Relaxed structures from a DFT study of Si substituting for Co at the coincidence interface of Si-terminated CoSi2(111) with Ta-terminated WC-type TaN(0001)

They can include metastable forms and reference structures, such as a clean host or a free molecule. Learned potentials proposed many of the starting structures, and made any amorphous part.

A periodic cell (Co34N36Si71Ta48), relaxed in r2SCAN with the first 45 atoms held:
189
Lattice="9.3964 3.255 0 -7.5171 6.51 0 -0.1639 0.9145 26.5371" pbc="T T T"
Si 1.687 0.742 0.128
Si -0.131 4.011 0.103
Si 3.576 4.045 0.129
Si 7.318 3.988 0.099
Si -3.946 4.058 0.101
Si -2.024 7.272 0.135
Si 1.707 7.274 0.096
N 1.868 2.199 21.622
N -0.972 2.737 21.575
N 6.531 3.838 21.599
N 3.727 4.382 21.619
N 0.939 4.903 21.608
N -1.88 5.462 21.583
N -4.708 6.033 21.604
N 5.61 6.568 21.572
N -2.832 8.194 21.626
N 2.803 7.103 21.67
N -0.011 7.632 21.677
N 1.852 9.805 21.669
Ta 0.573 3.221 23.025
Ta 5.259 4.99 23.018
Ta -3.072 6.56 23.031
Ta -2.212 3.837 23.082
Ta 8.086 4.396 23.073
Ta 2.438 5.461 23.113
Ta -0.325 5.97 23.085
Ta -5.94 7.055 23.11
Ta 4.397 7.661 23.074
Ta -1.253 8.77 23.114
Ta 3.425 2.756 23.169
Ta 1.547 8.18 23.328
Si 5.187 3.729 25.204
Si 1.699 3.808 25.207
Si 3.328 7.011 25.234
Si -0.369 7.232 25.238
Si -4.138 7.261 25.209
Si 1.672 10.322 25.232
Si -2.219 3.852 25.54
Co -0.35 2.758 25.626
Co -2.204 6.015 25.647
Co 5.301 6.028 25.629
Co -5.937 5.936 25.697
Co 1.456 6.027 25.702
Co -0.284 9.345 25.703
Co 3.421 2.764 26.134
Si -0.126 1.847 1.57
Si -5.757 5.106 1.58
Si -1.984 5.111 1.572
Si 1.752 5.113 1.58
Si 5.512 5.121 1.566
Si -0.115 8.369 1.579
Si 3.664 1.858 1.79
Co -3.86 4.033 2.334
Co -0.108 4.014 2.34
Co 7.399 4.032 2.332
Co 1.769 7.28 2.338
Co 1.742 0.756 2.37
Co 3.65 4.066 2.375
Co -1.948 7.259 2.384
Si -1.981 2.942 3.126
Si 1.778 2.942 3.149
Si -3.853 6.188 3.148
Si -0.072 6.174 3.145
Si 3.665 6.227 3.128
Si 1.752 9.441 3.128
Si 5.55 2.947 3.151
Si -3.795 4.046 4.646
Si 7.469 4.032 4.644
Si 1.836 7.286 4.648
Si -0.026 4.028 4.652
Si 3.73 4.039 4.675
Si -5.669 7.29 4.675
Si -1.899 7.279 4.681
Co 1.87 2.949 5.441
Co 5.607 2.937 5.438
Co -1.912 2.956 5.408
Co -3.777 6.215 5.438
Co -0.013 6.188 5.434
Co 3.73 6.217 5.407
Co 1.841 9.454 5.407
Si -0.028 1.866 6.132
Si 3.75 1.864 6.24
Si -5.657 5.124 6.166
Si -1.89 5.118 6.197
Si 1.877 5.124 6.2
Si 5.616 5.12 6.157
Si -0.02 8.364 6.185
Si 5.673 2.927 7.722
Si -1.855 2.979 7.696
Si 1.961 2.998 7.717
Si -3.685 6.222 7.716
Si 0.051 6.192 7.713
Si 3.798 6.216 7.69
Si 1.91 9.456 7.684
Co 0.068 1.919 8.42
Co 5.658 5.112 8.448
Co -5.556 5.123 8.468
Co -1.829 5.148 8.523
Co 1.955 5.145 8.523
Co 0.057 8.339 8.502
Co 3.813 1.866 8.607
Si 7.574 4.045 9.092
Si -5.621 7.289 9.072
Si -3.665 4.007 9.243
Si 0.065 4.093 9.246
Si 3.823 4.053 9.303
Si -1.795 7.284 9.334
Si 1.966 7.311 9.263
Si 0.051 2.005 10.621
Si 5.757 5.102 10.704
Si 3.933 8.29 10.68
Si 0.11 8.388 10.748
Si 4.015 1.94 10.842
Si -1.768 5.139 10.788
Si 2.02 5.176 10.773
Co 7.694 4.065 11.312
Co -3.605 3.944 11.639
Co 0.112 4.132 11.634
Si -5.538 7.306 11.573
Co 2.149 7.396 11.669
Co 3.865 4.034 11.764
Co -1.767 7.299 11.875
Si -1.664 2.809 12.209
Si 5.868 3.115 12.223
Si -3.637 6.025 12.211
Si 3.934 6.171 12.158
Si 0.31 6.379 12.158
Si 1.952 3.072 12.279
Si 1.847 9.551 12.293
Ta 2.417 5.46 14.246
Ta 8.054 4.33 14.287
Ta 5.252 4.913 14.263
Ta -5.983 7.133 14.303
Ta 4.334 7.676 14.288
Ta 3.431 2.777 14.375
Ta 0.484 3.297 14.363
Ta -2.301 3.879 14.384
Ta -0.441 5.972 14.44
Ta 1.508 8.106 14.382
Ta -3.148 6.612 14.511
Ta -1.303 8.646 14.47
N 1.828 2.227 15.801
N -1.028 2.741 15.816
N 6.513 3.837 15.807
N 3.709 4.394 15.785
N 0.884 4.906 15.829
N -4.764 6.019 15.839
N 5.56 6.564 15.803
N 2.775 7.071 15.797
N 1.826 9.792 15.789
N -1.956 5.463 15.918
N -0.036 7.609 15.893
N -2.866 8.206 15.921
Ta 5.274 4.929 17.243
Ta 2.461 5.463 17.25
Ta 3.393 2.762 17.282
Ta 0.576 3.29 17.263
Ta -2.248 3.83 17.279
Ta 8.095 4.375 17.251
Ta -0.355 6 17.308
Ta -3.188 6.556 17.32
Ta -6.005 7.094 17.261
Ta 4.329 7.636 17.256
Ta 1.525 8.174 17.287
Ta -1.292 8.725 17.312
N 1.84 2.207 18.723
N -0.982 2.743 18.713
N 6.539 3.844 18.717
N 3.715 4.386 18.715
N 0.91 4.919 18.722
N -1.914 5.462 18.739
N -4.75 6.008 18.726
N 5.588 6.553 18.711
N 2.778 7.093 18.73
N -2.859 8.19 18.747
N 1.839 9.801 18.73
N -0.026 7.636 18.755
Ta 3.414 2.757 20.192
Ta 0.6 3.291 20.161
Ta -2.224 3.836 20.161
Ta 8.109 4.373 20.172
Ta 5.288 4.924 20.154
Ta 2.479 5.469 20.184
Ta -0.33 6.007 20.191
Ta -3.161 6.556 20.178
Ta -5.986 7.093 20.186
Ta 4.348 7.644 20.174
Ta 1.539 8.179 20.233
Ta -1.279 8.721 20.199

A slab (Co34N36Si71Ta48), relaxed in r2SCAN with the first 45 atoms held:
189
Lattice="9.3964 3.255 0 -7.5171 6.51 0 0 0 37.41" pbc="T T F"
N -0.974 2.744 13.722
N -3.788 3.32 13.722
N 6.529 3.841 13.749
N 0.934 4.908 13.749
N -1.882 5.469 13.722
N -4.71 6.039 13.749
N -0.03 0.044 13.817
N 4.682 1.687 13.768
N 1.865 2.205 13.768
N 3.722 4.386 13.768
N 2.799 7.108 13.817
N -0.016 7.635 13.817
Ta -1.312 1.146 15.223
Ta 0.571 3.227 15.17
Ta -2.215 3.844 15.227
Ta -5.002 4.412 15.223
Ta 5.255 4.995 15.17
Ta -0.329 5.974 15.223
Ta -3.073 6.565 15.17
Ta 1.574 0.55 15.258
Ta 6.261 2.263 15.258
Ta 3.423 2.759 15.314
Ta 2.434 5.465 15.258
Ta 1.544 8.184 15.473
Si -0.207 0.553 17.38
Si 5.188 3.728 17.352
Si 1.702 3.803 17.352
Si 3.328 7.006 17.38
Si -0.368 7.228 17.38
Si -4.138 7.257 17.352
Si -2.215 3.844 17.686
Co -0.345 2.753 17.779
Co 7.234 2.831 17.846
Co -5.937 5.933 17.846
Co -2.204 6.009 17.779
Co 1.456 6.023 17.846
Co 5.302 6.026 17.779
Co 3.423 2.759 18.279
Si 1.526 1.652 18.813
Si -0.294 4.922 18.784
Si 7.155 4.897 18.784
Si -4.108 4.968 18.784
Si 3.413 4.956 18.813
Si -2.187 8.18 18.813
Si 1.544 8.184 18.778
Si -0.642 4.381 4.502
Ta 1.558 0.586 6.505
Ta -1.275 1.13 6.509
Ta 6.252 2.228 6.505
Ta 3.429 2.745 6.502
Ta 0.621 3.289 6.49
Ta -2.234 3.838 6.486
Ta -5.046 4.376 6.503
Ta 5.287 4.932 6.501
Ta 2.484 5.473 6.511
Ta -0.332 6.035 6.491
Ta -3.156 6.558 6.508
Ta 1.538 8.198 6.51
N -0.024 0.043 7.981
N 4.674 1.676 7.977
N 1.868 2.206 7.979
N -0.962 2.754 7.971
N -3.796 3.298 7.975
N 6.556 3.841 7.977
N 3.736 4.389 7.976
N 0.922 4.932 7.975
N -1.904 5.475 7.972
N -4.722 6.017 7.976
N 2.797 7.1 7.981
N -0.018 7.656 7.983
Ta 1.542 0.588 9.414
Ta -1.275 1.13 9.411
Ta 6.242 2.216 9.414
Ta 3.423 2.76 9.412
Ta 0.605 3.301 9.403
Ta -2.216 3.844 9.399
Ta -5.036 4.389 9.411
Ta 5.302 4.929 9.407
Ta 2.483 5.473 9.415
Ta -0.334 6.016 9.408
Ta -3.154 6.558 9.407
Ta 1.544 8.184 9.426
N -0.024 0.041 10.88
N 4.677 1.679 10.866
N 1.86 2.213 10.865
N -0.964 2.756 10.856
N -3.784 3.306 10.857
N 6.554 3.842 10.862
N 3.732 4.386 10.866
N 0.919 4.93 10.861
N -1.896 5.472 10.856
N -4.722 6.017 10.862
N 2.793 7.103 10.88
N -0.017 7.643 10.879
Ta 1.541 0.589 12.332
Ta -1.28 1.123 12.321
Ta 6.244 2.214 12.332
Ta 3.423 2.759 12.332
Ta 0.607 3.297 12.304
Ta -2.215 3.844 12.299
Ta -5.038 4.396 12.322
Ta 5.297 4.929 12.305
Ta 2.485 5.475 12.332
Ta -0.325 6.014 12.32
Ta -3.152 6.562 12.305
Ta 1.544 8.184 12.377
Si -0.338 2.749 20.259
Si 7.19 2.762 20.269
Si -5.971 6.006 20.269
Si -2.202 6.014 20.259
Si 1.538 6.018 20.268
Si 5.298 6.024 20.26
Si 3.425 2.76 20.471
Co -4.085 4.932 21.032
Co -0.335 4.92 21.028
Co 7.178 4.933 21.03
Co 1.545 8.184 21.038
Co 1.51 1.653 21.071
Co 3.423 4.972 21.07
Co -2.179 8.162 21.069
Si -0.361 0.577 21.847
Si -2.213 3.843 21.831
Si 1.538 3.846 21.842
Si 5.309 3.849 21.839
Si -4.092 7.09 21.847
Si -0.311 7.08 21.842
Si 3.428 7.129 21.847
Si -0.331 4.926 23.349
Si 1.548 1.672 23.381
Si -4.09 4.927 23.357
Si 3.427 4.934 23.377
Si 7.183 4.931 23.352
Si -2.205 8.181 23.377
Si 1.545 8.188 23.363
Co -0.338 0.594 24.14
Co -2.21 3.842 24.123
Co 1.547 3.846 24.13
Co 5.307 3.843 24.125
Co -4.085 7.093 24.139
Co -0.328 7.09 24.131
Co 3.423 7.105 24.142
Si -0.332 2.76 24.897
Si 3.427 2.756 24.892
Si 7.184 2.755 24.887
Si -5.973 6.017 24.891
Si -2.209 6.007 24.897
Si 1.549 6.012 24.902
Si 5.304 6.014 24.883
Si -0.331 0.602 26.445
Si -2.218 3.843 26.418
Si 1.554 3.832 26.419
Si 5.308 3.84 26.428
Si -4.072 7.088 26.443
Si -0.32 7.1 26.422
Si 3.415 7.09 26.446
Co -0.336 2.781 27.213
Co 3.428 2.755 27.193
Co 7.188 2.751 27.189
Co -5.968 6.013 27.187
Co -2.181 6.004 27.214
Co 1.535 5.99 27.216
Co 5.309 6.012 27.187
Si 1.547 1.663 27.963
Si -4.092 4.934 27.957
Si -0.326 4.923 27.982
Si 3.44 4.923 27.965
Si 7.184 4.915 27.958
Si -2.214 8.187 27.964
Si 1.56 8.179 27.961
Si 3.441 2.746 29.484
Si -0.341 2.801 29.498
Si 7.192 2.766 29.483
Si -5.965 6.01 29.489
Si -2.162 6.004 29.495
Si 1.521 5.975 29.498
Si 5.297 6.005 29.483
Co -4.035 4.969 30.25
Co 1.488 1.688 30.256
Co 3.406 4.941 30.26
Co 7.215 4.937 30.251
Co -2.207 8.15 30.259
Co 1.567 8.115 30.254
Si -0.338 0.511 30.889
Si -2.313 3.779 30.907
Si 1.659 3.773 30.915
Si 5.31 3.84 30.898
Si -4.146 7.14 30.892
Si 3.501 7.125 30.89
Si -0.324 7.218 30.915

A slab (Co34N36Si71Ta48), relaxed in r2SCAN with the first 45 atoms held:
189
Lattice="9.3964 3.255 0 -7.5171 6.51 0 0 0 37.41" pbc="T T F"
N -0.974 2.744 13.722
N -3.788 3.32 13.722
N 6.529 3.841 13.749
N 0.934 4.908 13.749
N -1.882 5.469 13.722
N -4.71 6.039 13.749
N -0.03 0.044 13.817
N 4.682 1.687 13.768
N 1.865 2.205 13.768
N 3.722 4.386 13.768
N 2.799 7.108 13.817
N -0.016 7.635 13.817
Ta -1.312 1.146 15.223
Ta 0.571 3.227 15.17
Ta -2.215 3.844 15.227
Ta -5.002 4.412 15.223
Ta 5.255 4.995 15.17
Ta -0.329 5.974 15.223
Ta -3.073 6.565 15.17
Ta 1.574 0.55 15.258
Ta 6.261 2.263 15.258
Ta 3.423 2.759 15.314
Ta 2.434 5.465 15.258
Ta 1.544 8.184 15.473
Si -0.207 0.553 17.38
Si 5.188 3.728 17.352
Si 1.702 3.803 17.352
Si 3.328 7.006 17.38
Si -0.368 7.228 17.38
Si -4.138 7.257 17.352
Si -2.215 3.844 17.686
Co -0.345 2.753 17.779
Co 7.234 2.831 17.846
Co -5.937 5.933 17.846
Co -2.204 6.009 17.779
Co 1.456 6.023 17.846
Co 5.302 6.026 17.779
Co 3.423 2.759 18.279
Si 1.526 1.652 18.813
Si -0.294 4.922 18.784
Si 7.155 4.897 18.784
Si -4.108 4.968 18.784
Si 3.413 4.956 18.813
Si -2.187 8.18 18.813
Si 1.544 8.184 18.778
Ta 1.543 0.589 6.506
Ta -1.275 1.131 6.505
Ta 6.243 2.217 6.506
Ta 3.423 2.76 6.504
Ta 0.605 3.302 6.502
Ta -2.215 3.845 6.5
Ta -5.035 4.388 6.505
Ta 5.302 4.929 6.502
Ta 2.483 5.473 6.506
Ta -0.335 6.016 6.505
Ta -3.155 6.558 6.502
Ta 1.544 8.185 6.511
N -0.022 0.045 7.984
N 4.677 1.676 7.98
N 1.858 2.216 7.98
N -0.962 2.758 7.977
N -3.782 3.303 7.977
N 6.555 3.844 7.98
N 3.735 4.387 7.98
N 0.918 4.93 7.98
N -1.9 5.473 7.977
N -4.721 6.015 7.98
N 2.795 7.101 7.984
N -0.02 7.643 7.984
Ta 1.543 0.589 9.412
Ta -1.275 1.13 9.409
Ta 6.243 2.216 9.412
Ta 3.423 2.759 9.409
Ta 0.605 3.301 9.405
Ta -2.215 3.844 9.401
Ta -5.036 4.388 9.409
Ta 5.301 4.929 9.405
Ta 2.483 5.473 9.412
Ta -0.334 6.016 9.409
Ta -3.154 6.558 9.405
Ta 1.544 8.184 9.424
N -0.024 0.041 10.88
N 4.678 1.679 10.866
N 1.86 2.213 10.866
N -0.964 2.755 10.858
N -3.784 3.306 10.857
N 6.554 3.842 10.863
N 3.732 4.386 10.866
N 0.92 4.93 10.862
N -1.896 5.473 10.857
N -4.722 6.017 10.863
N 2.793 7.104 10.88
N -0.017 7.643 10.88
Ta 1.541 0.589 12.331
Ta -1.28 1.123 12.32
Ta 6.244 2.214 12.331
Ta 3.423 2.759 12.331
Ta 0.607 3.297 12.304
Ta -2.215 3.844 12.299
Ta -5.039 4.396 12.32
Ta 5.297 4.929 12.304
Ta 2.485 5.475 12.331
Ta -0.325 6.014 12.321
Ta -3.152 6.562 12.304
Ta 1.544 8.184 12.376
Si -0.338 2.747 20.261
Si 7.19 2.761 20.27
Si -5.971 6.006 20.27
Si -2.203 6.014 20.26
Si 1.54 6.018 20.271
Si 5.299 6.022 20.26
Si 3.424 2.759 20.472
Co -4.086 4.931 21.031
Co -0.335 4.92 21.027
Co 7.178 4.931 21.03
Co 1.547 8.185 21.037
Co 1.511 1.652 21.07
Co 3.425 4.972 21.069
Co -2.18 8.162 21.068
Si -0.36 0.578 21.845
Si -2.214 3.843 21.824
Si 1.538 3.846 21.837
Si 5.31 3.848 21.839
Si -4.092 7.089 21.846
Si -0.31 7.08 21.835
Si 3.428 7.129 21.845
Si -0.328 4.925 23.35
Si 1.551 1.67 23.381
Si -4.089 4.925 23.357
Si 3.427 4.933 23.377
Si 7.183 4.93 23.352
Si -2.203 8.18 23.377
Si 1.547 8.188 23.361
Co -0.338 0.595 24.14
Co -2.207 3.841 24.116
Co 1.549 3.844 24.125
Co 5.308 3.842 24.126
Co -4.081 7.091 24.139
Co -0.326 7.089 24.123
Co 3.423 7.103 24.14
Si -0.331 2.76 24.907
Si 3.429 2.755 24.895
Si 7.185 2.753 24.89
Si -5.97 6.016 24.896
Si -2.206 6.006 24.906
Si 1.55 6.011 24.911
Si 5.308 6.013 24.885
Si -0.328 0.603 26.446
Si -2.216 3.84 26.41
Si 1.56 3.834 26.412
Si 5.31 3.84 26.425
Si -4.072 7.088 26.442
Si -0.322 7.104 26.414
Si 3.419 7.092 26.445
Co 7.189 2.748 27.191
Co -0.329 2.787 27.224
Co 3.427 2.758 27.195
Co -5.966 6.014 27.19
Co -2.178 5.997 27.223
Co 1.531 5.995 27.226
Co 5.316 6.014 27.188
Si 1.557 1.664 27.976
Si -4.096 4.928 27.97
Si -0.324 4.926 27.96
Si 3.441 4.923 27.971
Si 7.183 4.918 27.964
Si -2.209 8.189 27.971
Si 1.557 8.19 27.975
Si -0.334 2.698 29.483
Si 3.445 2.75 29.475
Si 7.191 2.766 29.474
Si -5.963 6.011 29.497
Si -2.247 6.048 29.481
Si 1.61 6.03 29.484
Si 5.302 6.002 29.471
Co 1.519 1.686 30.279
Co -4.051 4.949 30.273
Co 3.429 4.941 30.274
Co 7.206 4.923 30.267
Co 1.56 8.143 30.278
Co -2.214 8.167 30.274
Si -0.322 4.926 30.687
Si -0.328 0.532 30.9
Si 5.313 3.84 30.904
Si -4.131 7.126 30.9
Si 3.484 7.124 30.899
Si -2.372 3.735 31.041
Si -0.331 7.297 31.049
Si 1.733 3.747 31.052
